Relaxed structures from a DFT study of Ir on C's site in SiC (P63mc)

They can include metastable forms and reference structures, such as a clean host or a free molecule. Learned potentials proposed many of the starting structures, and made any amorphous part.

A periodic cell (C47IrSi48, charge -1), relaxed in r2SCAN:
96
Lattice="0 0 10.0772 9.2335 5.3309 0 0 10.6619 0" pbc="T T T"
Si 0.011 5.338 0.003
Si 3.088 5.333 0.007
Si 4.628 8.003 0.003
Si 6.161 10.67 0.006
C 4.559 2.632 1.842
C 6.114 5.415 1.824
C 7.745 13.245 1.825
C 1.538 2.692 1.886
C 0.016 5.332 1.889
C 3.094 5.316 1.888
C 1.596 7.951 1.88
C 4.627 8.01 1.888
C 7.683 8.069 1.879
C 3.098 10.648 1.886
C 6.147 10.684 1.888
Ir 8.815 5.091 2.056
Si 3.055 1.765 2.502
Si 4.638 4.398 2.525
Si 1.552 4.457 2.512
Si 0.036 7.109 2.505
Si 3.115 7.079 2.51
Si 6.175 7.138 2.505
Si 9.226 7.208 2.548
Si 1.62 9.718 2.548
Si 4.635 9.779 2.511
Si 7.688 9.822 2.51
Si 6.128 12.478 2.524
Si 6.947 14.671 2.808
C 0.02 1.829 4.446
C 3.084 1.781 4.407
C 1.551 4.457 4.41
C 4.607 4.458 4.427
C 0.021 7.12 4.408
C 3.101 7.108 4.407
C 6.177 7.12 4.408
C 1.594 9.765 4.446
C 4.635 9.777 4.41
C 7.705 9.794 4.406
C 6.164 12.423 4.428
C 7.694 4.442 4.475
Si 0.033 0.019 4.995
Si 1.559 2.687 5.045
Si 4.628 2.672 5.034
Si 0.014 5.341 5.029
Si 3.08 5.345 5.045
Si 1.569 7.996 5.036
Si 4.633 8.004 5.029
Si 7.71 8.023 5.036
Si 3.106 10.669 5.045
Si 6.168 10.657 5.045
Si 6.144 5.356 5.069
Si 7.71 13.304 5.069
C 0.014 0.008 6.901
C 1.557 2.68 6.926
C 4.628 2.672 6.926
C 0.012 5.338 6.918
C 3.082 5.342 6.93
C 6.153 5.344 6.936
C 1.561 7.993 6.916
C 4.629 8.004 6.918
C 7.702 8.017 6.915
C 3.099 10.671 6.926
C 6.166 10.66 6.93
C 7.704 13.319 6.936
Si 1.558 0.9 7.54
Si 7.704 6.239 7.524
Si 0.021 8.883 7.525
Si 0.013 3.563 7.553
Si 3.09 3.567 7.559
Si 6.167 3.56 7.559
Si 1.548 6.225 7.562
Si 4.616 6.234 7.562
Si 3.092 8.892 7.553
Si 6.165 8.89 7.562
Si 7.706 11.542 7.562
Si 4.633 11.555 7.559
C 1.563 0.903 9.429
C 0.012 3.563 9.445
C 3.085 3.565 9.443
C 4.615 6.232 9.444
C 7.692 6.253 9.393
C 0.028 8.867 9.394
C 3.092 8.891 9.445
C 6.162 8.896 9.45
C 7.704 11.542 9.443
C 4.629 11.552 9.443
C 6.167 3.56 9.45
C 1.551 6.22 9.45
Si 0.005 0.004 9.974
Si 6.17 5.352 10.05
Si 1.547 2.674 10.076
Si 4.61 2.662 10.066
Si 1.555 7.996 10.072
Si 7.702 8.011 10.071
Si 3.087 10.666 10.076
Si 7.72 13.329 10.05

A periodic cell (C47IrSi48, charge +1), relaxed in r2SCAN:
96
Lattice="0 0 10.0772 9.2335 5.3309 0 0 10.6619 0" pbc="T T T"
Si 1.541 2.681 0.003
Si 4.614 2.663 0.015
Si 0.001 5.335 0.015
Si 3.078 5.332 0.009
Si 6.142 5.324 0.003
Si 1.552 7.988 0.002
Si 4.621 7.995 0.015
Si 7.694 8.011 0.002
Si 3.093 10.655 0.004
Si 6.157 10.66 0.009
Si 7.682 13.318 0.003
Ir 0.004 10.663 1.832
C 1.572 2.72 1.898
C 4.61 2.661 1.904
C 0.001 5.339 1.904
C 3.075 5.334 1.892
C 6.094 5.333 1.896
C 1.567 7.942 1.895
C 4.624 7.992 1.904
C 7.661 8.048 1.895
C 3.141 10.662 1.898
C 6.155 10.657 1.892
C 7.665 13.272 1.897
Si 3.077 1.776 2.544
Si 4.574 4.432 2.532
Si 1.552 4.486 2.531
Si 3.107 7.075 2.532
Si 6.154 7.107 2.542
Si 4.661 9.762 2.531
Si 7.682 9.815 2.532
Si 6.125 12.406 2.533
Si 9.231 12.438 2.542
Si 0.001 2.037 2.62
Si 7.473 4.314 2.618
Si 1.764 9.643 2.62
C 3.074 1.774 4.433
C 4.604 4.437 4.423
C 1.54 4.455 4.423
C 0 7.113 4.432
C 3.088 7.101 4.423
C 6.16 7.105 4.432
C 4.628 9.768 4.423
C 7.693 9.785 4.423
C 6.145 12.431 4.424
C 0.001 1.819 4.469
C 7.657 4.42 4.468
C 1.575 9.753 4.47
Si 0 0 5.019
Si 1.555 2.688 5.065
Si 4.615 2.664 5.055
Si 0.001 5.334 5.054
Si 3.078 5.332 5.057
Si 6.129 5.332 5.065
Si 1.552 7.972 5.064
Si 4.62 7.995 5.055
Si 7.68 8.019 5.064
Si 3.106 10.663 5.065
Si 6.156 10.661 5.057
Si 7.682 13.303 5.065
C 0.001 0 6.931
C 1.548 2.682 6.935
C 4.619 2.666 6.94
C 0.001 5.329 6.94
C 3.078 5.331 6.941
C 6.138 5.33 6.936
C 1.55 7.981 6.936
C 4.616 7.997 6.94
C 7.688 8.012 6.935
C 3.098 10.66 6.935
C 6.157 10.661 6.941
C 7.685 13.312 6.936
Si 7.664 6.238 7.518
Si 0.001 8.847 7.517
Si 1.574 11.569 7.518
Si 0.002 3.556 7.568
Si 3.088 3.56 7.575
Si 6.155 3.553 7.568
Si 1.54 6.21 7.574
Si 4.609 6.224 7.574
Si 3.082 8.884 7.568
Si 6.149 8.89 7.574
Si 7.696 11.54 7.575
Si 4.628 11.555 7.575
C 1.583 0.913 9.411
C 7.655 6.242 9.409
C 0.001 8.838 9.41
C 0.002 3.557 9.464
C 3.084 3.558 9.465
C 6.155 3.553 9.464
C 1.541 6.215 9.464
C 4.613 6.222 9.465
C 3.082 8.884 9.464
C 6.153 8.888 9.464
C 7.696 11.545 9.465
C 4.624 11.552 9.465
Si 0.001 0 9.714

A periodic cell (C47IrSi48, atomic moments summing to 0.4 μB), relaxed in r2SCAN:
96
Lattice="0 0 10.0772 9.2335 5.3309 0 0 10.6619 0" pbc="T T T"
Si 1.548 2.673 0.005
Si 4.618 2.666 0.003
Si 0.009 5.335 0.011
Si 3.083 5.337 0.008
Si 1.554 7.996 0.001
Si 4.626 8.002 0.011
Si 7.702 8.01 0.001
Si 3.089 10.665 0.005
Si 6.163 10.663 0.008
C 1.558 2.703 1.894
C 4.596 2.653 1.881
C 0.009 5.334 1.899
C 3.075 5.33 1.892
C 6.085 5.383 1.854
C 1.581 7.955 1.89
C 4.625 8.002 1.899
C 7.679 8.053 1.889
C 3.118 10.658 1.894
C 6.152 10.659 1.892
C 7.704 13.239 1.855
Ir 8.923 15.812 2.015
Si 3.068 1.772 2.527
Si 4.586 4.428 2.527
Si 1.548 4.466 2.525
Si 0.024 7.107 2.528
Si 3.107 7.085 2.524
Si 6.168 7.129 2.528
Si 4.642 9.769 2.524
Si 7.69 9.809 2.524
Si 6.128 12.418 2.527
Si 0.009 1.923 2.572
Si 1.668 9.708 2.572
Si 7.082 14.749 2.76
C 3.085 1.781 4.424
C 1.549 4.457 4.419
C 4.611 4.451 4.425
C 0.014 7.12 4.424
C 3.098 7.106 4.418
C 6.173 7.114 4.424
C 4.635 9.774 4.419
C 7.704 9.792 4.418
C 6.161 12.429 4.425
C 0.017 1.829 4.458
C 7.679 4.433 4.487
C 1.592 9.762 4.458
Si 0.03 0.017 5.01
Si 4.626 2.67 5.047
Si 0.012 5.34 5.045
Si 4.63 8.002 5.045
Si 1.56 2.689 5.058
Si 3.08 5.342 5.054
Si 6.138 5.351 5.079
Si 1.566 7.991 5.053
Si 7.703 8.022 5.053
Si 3.109 10.667 5.059
Si 6.166 10.658 5.055
Si 7.704 13.301 5.08
C 0.012 0.006 6.915
C 1.557 2.682 6.934
C 4.628 2.671 6.934
C 0.01 5.334 6.932
C 3.084 5.338 6.939
C 6.151 5.34 6.944
C 1.558 7.992 6.929
C 4.625 8.002 6.932
C 7.701 8.014 6.929
C 3.101 10.669 6.935
C 6.165 10.663 6.939
C 7.701 13.318 6.944
Si 1.565 0.903 7.539
Si 7.696 6.237 7.532
Si 0.017 8.876 7.533
Si 0.013 3.56 7.564
Si 3.092 3.564 7.57
Si 6.165 3.559 7.566
Si 1.546 6.222 7.57
Si 4.617 6.232 7.572
Si 3.09 8.892 7.564
Si 6.162 8.889 7.569
Si 7.706 11.543 7.572
Si 4.633 11.557 7.571
C 1.571 0.907 9.425
C 7.685 6.246 9.409
C 0.019 8.863 9.41
C 0.012 3.56 9.458
C 3.088 3.564 9.459
C 6.164 3.559 9.459
C 1.548 6.22 9.459
C 4.616 6.23 9.456
C 3.09 8.892 9.458
C 6.161 8.892 9.458
C 7.704 11.543 9.457
C 4.631 11.554 9.46
Si 0.016 0.009 9.93
Si 6.161 5.342 10.058
Si 7.707 13.326 10.059

A periodic cell (C47IrSi48, charge -1), relaxed in r2SCAN:
96
Lattice="0 0 10.0772 9.2335 5.3309 0 0 10.6619 0" pbc="T T T"
Si 4.617 2.669 0.01
Si 0.002 5.333 0.008
Si 3.082 5.329 0.011
Si 6.156 5.33 0.008
Si 1.537 7.995 0.011
Si 4.619 8.001 0.01
Si 3.08 10.661 0.008
Si 6.154 10.66 0.01
Si 7.7 13.326 0.01
Si 0.002 1.776 1.721
C 1.637 2.722 1.866
C 0 5.322 1.905
C 3.091 5.341 1.895
C 6.165 5.335 1.905
C 1.543 7.981 1.895
C 4.605 8.002 1.896
C 7.602 8.05 1.864
C 0.001 10.552 1.863
C 3.071 10.666 1.905
C 6.145 10.671 1.895
C 4.632 13.332 1.895
C 7.694 13.311 1.896
Si 3.094 1.788 2.538
Si 4.62 4.443 2.529
Si 1.558 4.451 2.538
Si 0 7.103 2.529
Si 3.079 7.109 2.523
Si 6.139 7.118 2.538
Si 1.537 9.752 2.537
Si 4.613 9.774 2.53
Si 7.675 9.781 2.537
Si 6.156 12.438 2.523
Si 7.696 15.082 2.536
Ir 0 1.777 4.027
C 4.617 4.442 4.423
C 1.567 4.485 4.432
C 0 7.104 4.424
C 3.079 7.111 4.419
C 6.105 7.109 4.433
C 1.563 9.728 4.43
C 4.614 9.774 4.424
C 7.668 9.816 4.431
C 3.128 12.44 4.433
C 6.157 12.435 4.419
C 7.671 15.058 4.432
Si 0.002 5.33 5.044
Si 6.155 5.329 5.044
Si 4.591 8.003 5.05
Si 3.079 10.662 5.044
Si 7.688 13.3 5.049
Si 1.639 2.723 5.112
Si 3.097 5.349 5.051
Si 1.546 7.97 5.05
Si 7.593 8.055 5.111
Si 0 10.544 5.11
Si 6.136 10.68 5.05
Si 4.642 13.333 5.051
C 0 5.337 6.926
C 3.087 5.335 6.936
C 6.15 5.327 6.926
C 1.54 7.986 6.936
C 4.609 8 6.936
C 3.083 10.658 6.926
C 6.148 10.667 6.936
C 4.626 13.331 6.936
C 7.695 13.318 6.935
C 1.564 2.679 6.974
C 7.67 8.01 6.973
C 0 10.633 6.972
Si 0.001 3.567 7.557
Si 3.103 3.567 7.585
Si 1.543 6.214 7.57
Si 4.621 6.224 7.571
Si 7.685 6.212 7.557
Si 0.002 8.858 7.585
Si 3.074 8.885 7.571
Si 6.134 8.899 7.585
Si 1.551 11.543 7.557
Si 7.693 11.545 7.57
Si 4.614 11.555 7.571
Si 6.163 14.215 7.57
C 0.003 3.59 9.429
C 7.666 6.202 9.426
C 1.572 11.534 9.43
C 3.093 3.562 9.455
C 1.545 6.218 9.464
C 4.62 6.224 9.465
C 0.004 8.869 9.453
C 3.077 8.883 9.465
C 6.144 8.895 9.454
C 7.694 11.549 9.464
C 4.619 11.555 9.465
C 6.162 14.214 9.464
Si 0.001 0.02 10.055
Si 1.524 2.656 10.058
Si 7.713 7.986 10.056

A periodic cell (C47IrSi48, charge -1, atomic moments summing to 0.7 μB), relaxed in r2SCAN:
96
Lattice="0 0 10.0772 9.2335 5.3309 0 0 10.6619 0" pbc="T T T"
Si 6.162 5.334 0.001
Si 1.536 7.98 0.006
Si 4.606 8.001 0.005
Si 6.14 10.666 0.005
Si 7.694 13.315 0.005
C 1.585 2.691 1.801
C 7.654 8.012 1.83
C 9.227 15.948 1.83
C 3.084 5.337 1.879
C 6.162 5.334 1.888
C 1.537 7.984 1.888
C 4.605 7.996 1.887
C 3.066 10.657 1.886
C 6.144 10.664 1.887
C 9.224 10.653 1.886
C 4.626 13.328 1.879
C 7.69 13.315 1.887
Si 0.003 1.778 2.274
Si 3.075 1.783 2.493
Si 1.543 4.436 2.493
Si 4.619 4.443 2.51
Si 3.074 7.106 2.521
Si 6.149 7.115 2.514
Si 1.521 9.764 2.518
Si 4.607 9.771 2.519
Si 7.677 9.761 2.518
Si 6.152 12.434 2.521
Si 9.227 12.43 2.519
Si 7.697 15.093 2.514
C 4.629 4.449 4.399
C 1.548 4.529 4.379
C 3.077 7.11 4.413
C 6.094 7.108 4.409
C 1.542 9.719 4.41
C 4.602 9.77 4.412
C 7.649 9.803 4.411
C 3.155 12.403 4.378
C 6.155 12.434 4.413
C 9.224 12.427 4.413
C 7.664 15.048 4.409
Ir 0.208 1.891 4.466
Si 4.639 2.68 5.042
Si 3.103 5.344 5.042
Si 6.16 5.332 5.031
Si 1.537 7.958 5.038
Si 4.583 8.005 5.036
Si 3.059 10.649 5.03
Si 6.122 10.678 5.037
Si 9.214 10.651 5.031
Si 7.685 13.293 5.036
Si 7.532 8.054 5.112
Si 9.202 15.821 5.113
Si 2.017 2.942 5.24
C 6.152 5.328 6.921
C 3.083 5.35 6.931
C 1.533 7.978 6.925
C 4.602 8.002 6.924
C 3.064 10.658 6.918
C 6.138 10.664 6.925
C 9.225 10.651 6.918
C 4.636 13.32 6.931
C 7.693 13.31 6.924
C 1.55 2.672 7.025
C 7.643 8.01 6.984
C 9.221 15.94 6.985
Si 3.115 3.574 7.56
Si 1.537 6.209 7.558
Si 4.618 6.229 7.56
Si 7.688 6.214 7.557
Si 3.063 8.879 7.558
Si 6.12 8.901 7.578
Si 9.216 8.882 7.556
Si 1.528 11.535 7.556
Si 7.683 11.538 7.558
Si 4.607 11.552 7.558
Si 6.165 14.211 7.56
Si 9.23 14.174 7.579
C 3.116 3.575 9.437
C 7.691 6.217 9.442
C 9.228 8.887 9.441
C 1.538 11.543 9.441
C 1.54 6.207 9.452
C 4.626 6.228 9.453
C 0 8.85 9.454
C 3.067 8.882 9.452
C 6.127 8.901 9.453
C 7.687 11.541 9.452
C 4.607 11.556 9.452
C 6.168 14.218 9.453
Si 1.561 2.677 10.023
Si 7.675 8.002 10.045
Si 9.229 15.972 10.045
Si 4.625 2.672 10.076
Si 3.088 5.333 10.076
Si 3.067 10.661 10.075
Si 9.228 10.652 10.076

A periodic cell (C47IrSi48, charge +1), relaxed in r2SCAN:
96
Lattice="0 0 10.0772 9.2335 5.3309 0 0 10.6619 0" pbc="T T T"
Si 0 5.325 0.002
Si 3.087 5.337 0.004
Si 6.159 5.331 0.001
Si 1.54 7.982 0.003
Si 4.605 8 0.003
Si 3.075 10.662 0.001
Si 6.146 10.668 0.003
Si 4.629 13.331 0.003
Si 7.693 13.313 0.003
C 1.572 2.682 1.829
C 7.661 8.012 1.829
C -0.001 10.622 1.831
C -0.001 5.322 1.895
C 3.085 5.335 1.887
C 6.161 5.333 1.894
C 1.538 7.986 1.885
C 4.608 8 1.886
C 3.072 10.664 1.894
C 6.148 10.664 1.886
C 4.626 13.33 1.886
C 7.695 13.317 1.886
Si -0.001 1.774 2.253
Si 3.087 1.783 2.505
Si 1.549 4.444 2.505
Si 4.62 4.443 2.516
Si 3.076 7.107 2.514
Si 6.145 7.114 2.505
Si 1.536 9.76 2.505
Si 4.611 9.774 2.517
Si 7.682 9.774 2.504
Si 6.155 12.436 2.514
Si 9.232 12.431 2.517
Si 7.694 15.091 2.506
C 4.625 4.446 4.413
C 1.572 4.492 4.407
C 3.076 7.11 4.407
C 6.092 7.11 4.408
C 1.566 9.719 4.407
C 4.608 9.776 4.413
C 7.661 9.823 4.407
C 3.14 12.44 4.406
C 6.158 12.434 4.407
C 9.232 12.428 4.413
C 7.667 15.047 4.409
Ir 9.229 7.107 4.462
Si 0.001 5.329 5.041
Si 6.157 5.33 5.043
Si 3.112 5.361 5.04
Si 1.548 7.95 5.041
Si 4.569 8.009 5.039
Si 3.078 10.661 5.041
Si 6.12 10.692 5.04
Si 4.661 13.339 5.04
Si 7.684 13.279 5.04
Si 1.786 2.806 5.141
Si 7.442 8.14 5.144
Si 0 10.374 5.144
C 4.628 2.671 6.926
C 0 5.328 6.921
C 3.089 5.336 6.926
C 6.156 5.329 6.922
C 1.538 7.981 6.926
C 4.606 8.002 6.925
C 3.077 10.661 6.921
C 6.144 10.666 6.925
C 7.695 13.312 6.925
C 1.573 2.684 6.982
C 7.661 8.015 6.983
C 0 10.622 6.986
Si 0.001 3.567 7.559
Si 3.12 3.576 7.59
Si 1.545 6.209 7.563
Si 4.621 6.228 7.562
Si 7.682 6.211 7.558
Si 0.001 8.836 7.589
Si 3.068 8.883 7.562
Si 6.115 8.907 7.59
Si 1.553 11.543 7.558
Si 7.69 11.54 7.562
Si 4.613 11.558 7.562
Si 6.167 14.213 7.562
C 0.001 3.554 9.443
C 7.694 6.217 9.442
C 1.542 11.548 9.442
C 3.106 3.568 9.457
C 1.543 6.209 9.454
C 4.624 6.226 9.454
C 0.001 8.853 9.456
C 3.069 8.886 9.454
C 6.13 8.899 9.456
C 7.693 11.54 9.454
C 4.612 11.556 9.454
C 6.167 14.216 9.454
Si 1.561 2.676 10.03
Si 7.673 8.007 10.029
Si 0 10.635 10.031

A periodic cell (C47IrSi48, charge -3), relaxed in r2SCAN:
96
Lattice="0 0 10.0772 9.2335 5.3309 0 0 10.6619 0" pbc="T T T"
Si 1.54 7.978 0.001
Si 4.612 8.001 0.002
Si 6.141 10.671 0.002
Si 7.696 13.319 0.002
C 1.588 2.692 1.776
C 7.658 8.008 1.832
C 9.226 15.95 1.831
C 3.083 5.333 1.867
C 6.165 5.336 1.878
C 1.534 7.978 1.881
C 4.603 7.991 1.879
C 3.061 10.651 1.873
C 6.138 10.665 1.881
C 9.217 10.651 1.873
C 4.622 13.328 1.867
C 7.685 13.316 1.88
Si 0.013 1.781 2.298
Si 3.06 1.782 2.477
Si 1.536 4.423 2.476
Si 4.617 4.441 2.5
Si 3.071 7.099 2.513
Si 6.149 7.119 2.508
Si 1.51 9.756 2.518
Si 4.601 9.762 2.512
Si 7.665 9.757 2.518
Si 6.145 12.435 2.513
Si 9.217 12.429 2.512
Si 7.701 15.091 2.507
C 1.497 4.514 4.349
C 3.117 12.366 4.349
C 4.645 4.459 4.375
C 3.073 7.086 4.407
C 6.112 7.109 4.401
C 1.528 9.698 4.403
C 4.587 9.761 4.405
C 7.624 9.801 4.403
C 6.133 12.442 4.407
C 9.208 12.418 4.405
C 7.672 15.063 4.401
Ir 0.336 1.97 4.479
Si 4.584 2.696 5.049
Si 3.089 5.289 5.049
Si 6.163 5.335 5.019
Si 1.53 7.942 5.026
Si 4.588 7.991 5.022
Si 3.038 10.633 5.017
Si 9.191 10.639 5.018
Si 6.107 10.68 5.026
Si 7.676 13.303 5.022
Si 7.592 8.029 5.083
Si 9.21 15.885 5.082
Si 2.177 3.034 5.315
C 6.146 5.325 6.916
C 3.078 5.376 6.94
C 1.526 7.975 6.917
C 4.603 8.004 6.913
C 9.217 10.647 6.912
C 3.058 10.654 6.911
C 6.132 10.66 6.916
C 4.656 13.305 6.939
C 7.694 13.312 6.913
C 1.521 2.654 7.036
C 7.637 8.005 6.971
C 9.213 15.938 6.969
Si 3.116 3.575 7.51
Si 7.688 6.215 7.548
Si 3.059 8.873 7.547
Si 9.209 8.871 7.549
Si 1.516 11.533 7.55
Si 7.677 11.54 7.547
Si 1.533 6.209 7.553
Si 4.614 6.231 7.557
Si 6.123 8.896 7.563
Si 4.606 11.549 7.553
Si 6.165 14.207 7.558
Si 9.228 14.18 7.564
C 3.125 3.58 9.414
C 1.539 6.209 9.446
C 4.635 6.231 9.449
C 7.697 6.22 9.434
C 0.007 8.857 9.446
C 3.073 8.88 9.442
C 6.137 8.903 9.446
C 9.229 8.894 9.433
C 1.545 11.539 9.434
C 7.688 11.547 9.442
C 4.609 11.553 9.445
C 6.175 14.226 9.45
Si 1.565 2.68 10.008
Si 4.624 2.675 10.065
Si 3.09 5.331 10.065
Si 6.171 5.339 10.073
Si 7.69 7.998 10.054
Si 3.07 10.66 10.069
Si 9.228 10.654 10.069
Si 9.232 15.987 10.053

A periodic cell (C47IrSi48, charge -2, atomic moments summing to 0.3 μB), relaxed in r2SCAN:
96
Lattice="0 0 10.0772 9.2335 5.3309 0 0 10.6619 0" pbc="T T T"
C 1.573 2.684 1.791
C 7.659 8.005 1.832
C 9.224 15.955 1.832
C 3.079 5.332 1.867
C 6.16 5.333 1.873
C 1.532 7.98 1.878
C 4.604 7.992 1.879
C 3.061 10.65 1.871
C 6.139 10.662 1.878
C 9.216 10.652 1.871
C 4.619 13.327 1.867
C 7.686 13.316 1.879
Si 0 1.775 2.339
Si 3.063 1.777 2.478
Si 1.533 4.429 2.477
Si 4.617 4.442 2.498
Si 3.07 7.098 2.514
Si 6.149 7.112 2.506
Si 1.516 9.758 2.513
Si 4.601 9.767 2.51
Si 7.67 9.761 2.513
Si 6.144 12.435 2.514
Si 9.221 12.427 2.511
Si 7.695 15.094 2.506
C 1.504 4.515 4.349
C 3.122 12.372 4.348
C 4.65 4.461 4.373
C 3.074 7.09 4.407
C 6.114 7.111 4.4
C 1.537 9.703 4.402
C 4.594 9.763 4.403
C 7.634 9.806 4.402
C 6.137 12.441 4.407
C 9.214 12.424 4.403
C 7.675 15.064 4.4
Ir 0.375 1.992 4.525
Si 6.164 5.335 5.019
Si 1.534 7.949 5.027
Si 4.589 7.994 5.024
Si 3.048 10.637 5.017
Si 9.198 10.648 5.017
Si 6.113 10.68 5.026
Si 7.678 13.303 5.024
Si 4.598 2.702 5.053
Si 3.101 5.297 5.053
Si 7.588 8.037 5.076
Si 9.216 15.877 5.075
Si 2.209 3.052 5.322
C 6.146 5.324 6.914
C 3.079 5.376 6.944
C 1.526 7.979 6.916
C 4.603 8.003 6.914
C 9.222 10.648 6.91
C 3.061 10.657 6.909
C 6.135 10.657 6.916
C 4.657 13.304 6.944
C 7.694 13.31 6.914
C 1.512 2.65 7.032
C 7.641 8.003 6.964
C 9.213 15.941 6.963
Si 3.113 3.573 7.511
Si 7.685 6.213 7.546
Si 3.061 8.875 7.544
Si 7.678 11.539 7.544
Si 1.534 6.213 7.554
Si 4.615 6.233 7.556
Si 6.123 8.894 7.561
Si 9.205 8.874 7.551
Si 1.516 11.529 7.551
Si 4.61 11.547 7.554
Si 6.168 14.206 7.556
Si 9.226 14.181 7.561
C 3.11 3.571 9.419
C 1.532 6.207 9.446
C 4.627 6.226 9.448
C 7.692 6.217 9.434
C -0.001 8.855 9.444
C 3.067 8.876 9.44
C 6.13 8.898 9.444
C 9.222 8.889 9.436
C 1.537 11.537 9.436
C 4.603 11.549 9.446
C 7.682 11.544 9.439
C 6.168 14.22 9.448
Si 1.557 2.675 10.013
Si 7.68 7.998 10.048
Si 9.227 15.977 10.048
Si 4.617 2.672 10.063
Si 3.084 5.327 10.063
Si 6.163 5.334 10.069
Si 1.534 7.977 10.074
Si 4.606 7.997 10.075
Si 3.065 10.655 10.066
Si 6.137 10.666 10.074
Si 9.222 10.653 10.066
Si 7.69 13.316 10.075

A periodic cell (C47IrSi48, atomic moments summing to 0.4 μB), relaxed in r2SCAN:
96
Lattice="0 0 10.0772 9.2335 5.3309 0 0 10.6619 0" pbc="T T T"
Si 4.628 2.672 0.003
Si 0.002 5.326 0
Si 3.091 5.336 0.003
Si 6.162 5.333 0.001
Si 1.539 7.984 0.004
Si 4.608 8.004 0.004
Si 3.075 10.664 0
Si 6.145 10.667 0.004
Si 7.697 13.315 0.004
C 1.607 2.704 1.807
C 7.635 8.031 1.81
C 0.001 10.59 1.81
C 0.001 5.322 1.893
C 3.089 5.338 1.885
C 6.165 5.335 1.893
C 1.541 7.985 1.887
C 4.608 8.001 1.887
C 3.071 10.666 1.893
C 6.147 10.668 1.886
C 4.629 13.332 1.885
C 7.695 13.315 1.887
Si 0.006 1.779 2.063
Si 3.085 1.788 2.511
Si 1.553 4.443 2.511
Si 4.623 4.445 2.517
Si 0 7.1 2.518
Si 3.078 7.109 2.515
Si 6.148 7.119 2.512
Si 1.532 9.761 2.512
Si 4.611 9.776 2.518
Si 7.681 9.773 2.512
Si 6.157 12.437 2.514
Si 7.701 15.091 2.512
Ir 9.223 7.11 4.289
C 4.625 4.447 4.412
C 1.57 4.483 4.411
C 0 7.097 4.413
C 3.078 7.111 4.407
C 6.102 7.113 4.413
C 1.56 9.726 4.411
C 4.608 9.777 4.413
C 7.665 9.814 4.411
C 3.13 12.444 4.411
C 6.158 12.435 4.407
C 7.673 15.054 4.413
Si 0.001 5.323 5.036
Si 6.162 5.334 5.037
Si 3.106 5.354 5.037
Si 1.546 7.959 5.039
Si 4.58 8.008 5.037
Si 3.073 10.665 5.035
Si 6.128 10.686 5.038
Si 4.651 13.338 5.038
Si 7.688 13.288 5.038
Si 1.718 2.768 5.138
Si 7.506 8.103 5.15
Si 9.232 15.773 5.151
C 0.001 5.328 6.92
C 3.09 5.338 6.923
C 6.157 5.33 6.921
C 1.54 7.981 6.924
C 4.606 8.003 6.924
C 3.077 10.662 6.919
C 6.144 10.668 6.924
C 4.63 13.333 6.923
C 7.695 13.313 6.924
C 1.578 2.687 6.986
C 7.655 8.019 6.995
C 0.001 10.614 6.995
Si 0.002 3.563 7.555
Si 3.119 3.576 7.581
Si 1.546 6.21 7.56
Si 4.622 6.228 7.56
Si 7.688 6.214 7.557
Si 0.002 8.837 7.585
Si 3.068 8.884 7.56
Si 6.117 8.908 7.585
Si 1.549 11.546 7.555
Si 7.691 11.541 7.56
Si 4.613 11.559 7.559
Si 6.167 14.214 7.56
C 0.003 3.562 9.437
C 3.114 3.574 9.445
C 7.69 6.216 9.437
C 0.003 8.846 9.448
C 6.124 8.905 9.449
C 1.548 11.547 9.437
C 1.547 6.21 9.453
C 4.626 6.229 9.454
C 3.069 8.886 9.454
C 7.692 11.541 9.454
C 4.613 11.56 9.453
C 6.169 14.217 9.454
Si 1.564 2.679 10.022
Si 7.674 8.009 10.024
Si 0.001 10.637 10.024

A periodic cell (C47IrSi48, charge +1), relaxed in r2SCAN:
96
Lattice="0 0 10.0772 9.2335 5.3309 0 0 10.6619 0" pbc="T T T"
Si 1.547 2.692 0.011
Si 4.62 2.667 0.011
Si 0.007 5.339 0.011
Si 3.084 5.336 0.008
Si 6.142 5.324 0.01
Si 1.564 7.99 0.009
Si 4.628 7.998 0.011
Si 7.702 8.021 0.009
Si 3.105 10.655 0.011
Si 6.163 10.664 0.008
Si 7.682 13.318 0.01
Ir 0.004 0.002 1.602
C 1.577 2.721 1.9
C 4.619 2.666 1.896
C 0.008 5.34 1.897
C 3.083 5.338 1.89
C 6.103 5.335 1.898
C 1.572 7.951 1.897
C 4.629 7.998 1.897
C 7.672 8.047 1.896
C 3.144 10.666 1.899
C 6.163 10.662 1.89
C 7.673 13.279 1.898
Si 3.086 1.782 2.534
Si 4.588 4.436 2.528
Si 1.556 4.483 2.526
Si 0.005 7.107 2.531
Si 3.11 7.086 2.526
Si 6.158 7.112 2.531
Si 4.661 9.768 2.526
Si 7.692 9.811 2.526
Si 6.135 12.416 2.528
Si 0.008 1.963 2.589
Si 7.544 4.355 2.589
Si 1.705 9.687 2.589
C 3.08 1.778 4.426
C 4.61 4.44 4.419
C 1.546 4.458 4.418
C 0.006 7.115 4.424
C 3.094 7.106 4.417
C 6.165 7.11 4.424
C 4.633 9.771 4.418
C 7.701 9.788 4.417
C 6.151 12.434 4.419
C 0.007 1.808 4.458
C 7.675 4.431 4.459
C 1.569 9.764 4.458
Si 0.007 0.003 5.019
Si 1.558 2.69 5.047
Si 4.621 2.667 5.047
Si 0.007 5.338 5.046
Si 3.084 5.336 5.049
Si 6.137 5.334 5.045
Si 1.557 7.98 5.046
Si 4.626 7.998 5.046
Si 7.689 8.02 5.046
Si 3.109 10.666 5.047
Si 6.163 10.664 5.048
Si 7.689 13.309 5.046
C 1.554 2.691 6.924
C 4.624 2.669 6.935
C 0.008 5.334 6.934
C 3.084 5.335 6.934
C 6.14 5.33 6.923
C 1.56 7.984 6.924
C 4.624 8 6.934
C 7.694 8.02 6.923
C 3.108 10.661 6.924
C 6.163 10.664 6.934
C 7.687 13.313 6.923
C 0.007 0.004 6.986
Si 1.613 0.931 7.505
Si 7.637 6.26 7.504
Si 0.007 8.814 7.504
Si 0.007 3.564 7.563
Si 3.096 3.567 7.569
Si 1.549 6.211 7.57
Si 4.612 6.227 7.569
Si 3.091 8.886 7.563
Si 6.154 8.896 7.57
Si 7.7 11.541 7.569
Si 4.638 11.558 7.569
Si 6.159 14.216 7.564
Si 0.007 0.004 9.429
C 1.604 0.926 9.409
C 7.647 6.254 9.407
C 0.007 8.826 9.408
C 0.008 3.559 9.458
C 3.09 3.563 9.46
C 6.163 3.557 9.458
C 1.548 6.22 9.46
C 4.619 6.225 9.459
C 3.087 8.889 9.458
C 6.161 8.892 9.46
C 7.701 11.548 9.459
C 4.631 11.555 9.46
